Relaxed surfaces of SiTi4As3 (P-6m2)

Miller indices refer to the conventional cell with roughly a = 3.6 Å, c = 12.0 Å. A slab's termination, or an adsorbate's site, needn't be the most stable one. Unless it was free, the lattice is the bulk crystal's, which may come from another functional.

A (10-10) slab (12 As, 4 Si and 16 Ti atoms), relaxed in r2SCAN with the first 16 atoms held:
32
Lattice="3.6224 0 0 0 12.119 0 0 0 28.294" pbc="T T F"
Si 1.811 0 11.533
Ti 1.811 4.475 11.533
Ti 1.811 7.644 11.533
As 0 3.012 12.578
As 0 9.107 12.578
Ti 1.811 1.57 13.624
As 1.811 6.059 13.624
Ti 1.811 10.549 13.624
Si 0 0 14.67
Ti 0 4.475 14.67
Ti 0 7.644 14.67
As 1.811 3.012 15.716
As 1.811 9.107 15.716
Ti 0 1.57 16.761
As 0 6.059 16.761
Ti 0 10.549 16.761
As 1.811 6.059 7.424
Ti 0 4.585 8.562
Ti 0 7.534 8.562
As 1.811 2.931 9.313
As 1.811 9.188 9.313
Ti 0 1.65 10.566
As 0 6.059 10.58
Ti 0 10.469 10.566
Si 1.811 0 17.497
Ti 1.811 4.46 17.674
Ti 1.811 7.659 17.674
As 0 3.394 19.034
As 0 8.725 19.034
Si 0 0 19.225
Ti 1.811 1.737 19.384
Ti 1.811 10.382 19.384

A (20-21) slab (21 As, 7 Si and 28 Ti atoms), relaxed in r2SCAN with the first 24 atoms held:
56
Lattice="3.6224 0 0 1.8112 24.4401 0 0 0 27.7189" pbc="T T F"
Ti 1.811 15.785 11.61
As 3.622 8.226 11.686
Ti 1.811 0.617 11.755
Ti 1.811 18.928 12.017
As 1.811 5.07 12.332
As 3.622 14.201 12.459
Si 1.811 23.366 12.591
Ti 1.811 9.523 12.908
Ti 3.622 3.364 13.165
As 3.622 20.245 13.241
Ti 1.811 12.636 13.311
Ti 3.622 6.507 13.572
As 1.811 17.089 13.887
As 1.811 1.779 14.015
Si 3.622 10.945 14.147
Ti 1.811 21.541 14.464
Ti 3.622 15.383 14.721
As 1.811 7.824 14.797
Ti 3.622 0.214 14.867
Ti 3.622 18.526 15.128
As 3.622 4.667 15.443
As 1.811 13.798 15.57
Si 3.622 22.964 15.702
Ti 3.622 9.12 16.019
As 1.811 17.904 7.734
Ti 3.622 7.415 8.079
As 1.811 9.024 8.384
Ti 3.622 16.295 8.671
As 3.622 5.24 9.128
Ti 3.622 19.209 9.063
As 1.811 14.561 9.196
Ti 3.622 9.903 9.912
As 1.811 20.754 10.012
Ti 1.811 6.928 10.244
Ti 1.811 3.742 10.282
Ti 3.622 13.132 10.276
As 3.622 2.04 10.726
As 3.622 17.482 10.869
Si 1.811 11.402 10.999
Ti 3.622 21.857 11.426
Ti 1.811 2.926 16.145
As 1.811 19.703 16.459
Ti 1.811 6.145 16.56
Ti 3.622 12.326 16.557
Si 1.811 10.61 16.932
As 3.622 16.728 16.958
As 3.622 1.554 17.268
Ti 3.622 21.183 17.411
Ti 1.811 15.084 17.66
Ti 3.622 24.306 17.809
As 3.622 7.056 18.033
Si 1.811 22.649 18.386
Ti 1.811 8.652 18.607
Si 3.622 10.396 18.678
As 3.622 13.821 18.92
Ti 1.811 12.113 19.04

A (10-11) slab (12 As, 4 Si and 16 Ti atoms), relaxed in r2SCAN with the first 13 atoms held:
32
Lattice="3.6224 0 0 1.8112 12.5184 0 0 0 27.9693" pbc="T T F"
As 3.622 7.244 11.766
As 1.811 4.032 12.015
Ti 3.622 2.236 12.63
Ti 1.811 8.378 13.14
As 1.811 0.558 13.275
Ti 3.622 5.304 13.424
Ti 1.811 11.417 13.926
Si 3.622 9.636 14.545
As 1.811 6.458 14.803
As 3.622 3.246 15.051
Ti 1.811 1.45 15.667
Ti 3.622 7.592 16.177
As 1.811 12.29 16.312
Ti 3.622 6.87 8.087
As 1.811 8.43 8.588
As 3.622 4.584 8.853
Ti 1.811 2.955 9.814
As 3.622 1.22 10.087
Ti 1.811 6.116 10.178
Ti 3.622 9.12 10.214
Ti 3.622 12.231 10.999
Si 1.811 10.447 11.494
Ti 1.811 4.533 16.434
Ti 3.622 10.729 17.131
Si 1.811 8.977 17.262
As 3.622 5.402 17.921
As 1.811 2.507 18.037
Ti 3.622 0.8 18.54
Ti 1.811 6.875 18.723
Si 3.622 8.58 18.985
Ti 1.811 10.226 19.549
As 3.622 11.934 19.654

A (10-13) slab (15 As, 5 Si and 20 Ti atoms), relaxed in r2SCAN with the first 16 atoms held:
40
Lattice="3.6224 0 0 1.8112 15.3441 0 0 0 26.8123" pbc="T T F"
Ti 3.622 0.906 11.349
Si 1.811 6.365 11.616
Ti 3.622 8.246 11.753
As 1.811 10.027 11.812
Ti 3.622 11.823 11.883
As 1.811 13.716 12.029
Ti 1.811 3.843 12.305
As 1.811 1.42 13.072
Ti 3.622 14.326 13.827
Si 3.622 4.441 14.094
Ti 1.811 6.322 14.231
As 3.622 8.102 14.29
Ti 1.811 9.899 14.361
As 3.622 11.792 14.507
Ti 3.622 1.918 14.783
As 1.811 14.84 15.55
As 1.811 5.105 8.024
Si 3.622 8.882 8.873
Ti 1.811 2.898 9.12
Ti 1.811 7.33 9.099
As 3.622 12.2 9.167
As 1.811 0.389 9.41
Ti 1.811 10.511 9.404
Ti 1.811 13.857 9.554
Ti 3.622 5.491 9.896
As 3.622 3.241 10.705
Si 1.811 2.695 16.436
Ti 1.811 12.468 16.415
As 1.811 6.287 16.754
Ti 3.622 4.469 16.874
Ti 3.622 8.055 16.893
As 1.811 9.964 16.919
Ti 1.811 0.059 17.148
Si 3.622 1.719 17.93
As 3.622 13.109 18.236
Ti 3.622 10.653 18.454
Ti 1.811 3.136 18.99
Ti 1.811 6.475 19.23
As 3.622 8.325 19.506
As 3.622 4.736 19.648
